Relaxed structures from a DFT study of interstitial Pt in SiC (P63mc)

They can include metastable forms and reference structures, such as a clean host or a free molecule. Learned potentials proposed many of the starting structures, and made any amorphous part.

A periodic cell (C80PtSi80, charge -1, net moment 1 μB), relaxed in HSE06:
161
Lattice="-6.1558 10.6622 0 7.6948 -2.6655 -10.0772 -12.3116 -5.3311 0" pbc="T T T"
Si -3.074 -5.333 -10.073
Si -6.162 0.007 -10.063
Si 0.014 0.002 -10.066
Si 6.157 -0.007 -10.076
Si -10.773 2.667 -10.067
Si -4.615 2.675 -10.065
Si -1.528 2.671 -10.065
Si -3.076 5.335 -10.075
C -6.156 -5.337 -8.191
C -3.072 -5.327 -8.189
C -7.693 -2.678 -8.194
C -4.619 -2.668 -8.191
C -1.542 -2.662 -8.197
C 1.531 -2.663 -8.195
C 4.575 -2.646 -8.241
C -9.226 -0.031 -8.22
C -6.157 0.004 -8.176
C -3.079 -0.007 -8.195
C 0.006 -0.007 -8.183
C 3.079 -0.004 -8.191
C 1.541 2.642 -8.207
C -10.778 2.662 -8.181
C -7.659 2.689 -8.231
C -4.607 2.672 -8.182
C -1.539 2.656 -8.185
C -6.147 5.341 -8.195
C -3.077 5.336 -8.185
C -0.009 5.29 -8.229
Si -4.613 -6.221 -7.559
Si -6.157 -3.563 -7.559
Si -3.075 -3.547 -7.559
Si -0.004 -3.547 -7.562
Si -7.691 -0.902 -7.562
Si -4.617 -0.891 -7.558
Si -1.538 -0.889 -7.561
Si 1.541 -0.892 -7.556
Si 4.616 -0.895 -7.563
Si -9.159 1.753 -7.604
Si -3.075 1.767 -7.558
Si 0.002 1.769 -7.558
Si 3.078 1.768 -7.561
Si -4.614 4.448 -7.555
Si -1.547 4.429 -7.555
Si 1.537 4.414 -7.585
Si -7.684 4.451 -7.565
Si -0.102 7.067 -7.6
Si -6.148 1.788 -7.544
Si -3.088 7.114 -7.549
C -8.824 1.621 -5.78
C -0.504 6.869 -5.817
C -7.698 -6.22 -5.664
C -9.232 -3.571 -5.663
C -6.16 -3.555 -5.665
C -3.061 -3.498 -5.666
C -10.785 -0.987 -5.699
C -7.632 -0.965 -5.673
C -4.614 -0.897 -5.665
C -1.532 -0.88 -5.666
C 1.537 -0.889 -5.661
Pt -10.823 1.32 -5.663
C -3.081 1.734 -5.666
C -6.097 1.796 -5.652
C 0 1.754 -5.662
C -1.638 4.317 -5.668
C -4.627 4.443 -5.663
C -7.668 4.483 -5.676
C -10.759 4.645 -5.683
C -6.181 7.123 -5.666
C -3.173 7.119 -5.656
Si -6.14 0.009 -5.05
Si -6.175 -5.307 -5.035
Si -7.683 -2.699 -5.04
Si -4.623 -2.665 -5.043
Si -1.538 -2.64 -5.04
Si -9.11 -0.101 -5.015
Si -3.082 -0.02 -5.043
Si 0.003 -0.006 -5.041
Si 3.078 -0.007 -5.04
Si -1.561 2.593 -5.036
Si 1.535 2.634 -5.039
Si -7.634 2.715 -5.006
Si -4.587 2.665 -5.043
Si -0.185 5.21 -5.013
Si -6.148 5.349 -5.046
Si -3.103 5.331 -5.048
Si -9.181 5.408 -5.034
Si -4.661 8.004 -5.035
Si -1.628 7.996 -5.033
Si -10.334 3.171 -4.731
C -7.695 -2.667 -3.151
C -4.62 -2.662 -3.154
C -6.152 0.002 -3.159
C -3.078 -0.005 -3.153
C 0.003 0 -3.151
C -4.599 2.671 -3.154
C -6.15 5.337 -3.154
C -3.078 5.332 -3.154
C -7.689 8.009 -3.151
C -9.232 -5.33 -3.149
C -10.771 -2.669 -3.147
C -12.341 -0.021 -3.135
C -9.211 -0.01 -3.138
C -1.537 2.649 -3.147
C -13.857 2.672 -3.14
C -7.662 2.675 -3.115
C -12.313 5.342 -3.144
C -9.219 5.369 -3.134
C -4.625 8.002 -3.145
C -10.767 2.74 -2.984
Si -10.778 0.899 -2.558
Si -10.772 -4.443 -2.517
Si -7.693 -4.436 -2.518
Si -12.314 -1.791 -2.508
Si -9.231 -1.783 -2.511
Si -6.155 -1.773 -2.525
Si -3.08 -1.778 -2.523
Si -13.859 0.895 -2.512
Si -7.68 0.897 -2.513
Si -4.617 0.893 -2.532
Si -1.538 0.88 -2.517
Si -15.394 3.556 -2.515
Si -12.335 3.578 -2.482
Si -9.184 3.592 -2.469
Si -6.132 3.558 -2.511
Si -3.068 3.553 -2.521
Si -10.769 6.231 -2.511
Si -7.682 6.235 -2.516
Si -4.614 6.221 -2.524
Si -6.155 8.892 -2.512
C -10.771 -4.442 -0.627
C -12.31 -1.784 -0.617
C -9.232 -1.778 -0.622
C -6.153 -1.772 -0.63
C -13.852 0.894 -0.617
C -10.775 0.887 -0.643
C -7.694 0.892 -0.621
C -4.626 0.895 -0.645
C -1.541 0.884 -0.629
C -15.391 3.558 -0.625
C -12.326 3.568 -0.595
C -9.208 3.567 -0.585
C -6.142 3.553 -0.623
C -3.071 3.552 -0.627
C -13.84 6.23 -0.633
C -10.768 6.221 -0.616
C -7.685 6.214 -0.633
C -4.612 6.213 -0.636
C -9.235 8.883 -0.633
C -6.156 8.886 -0.623
Si -7.689 -2.659 -0.003
Si -12.31 0.001 -0.005
Si -9.237 0.004 -0.009
Si -6.157 0.004 -0.004
Si -3.093 0.006 -0.025
Si -10.769 2.669 -0.011
Si -4.61 2.664 -0.002
Si -15.376 5.342 -0.017
Si -6.149 5.324 -0.008
Si -3.076 5.328 -0.002
Si -7.695 7.985 -0.015
Si -4.616 7.987 -0.013
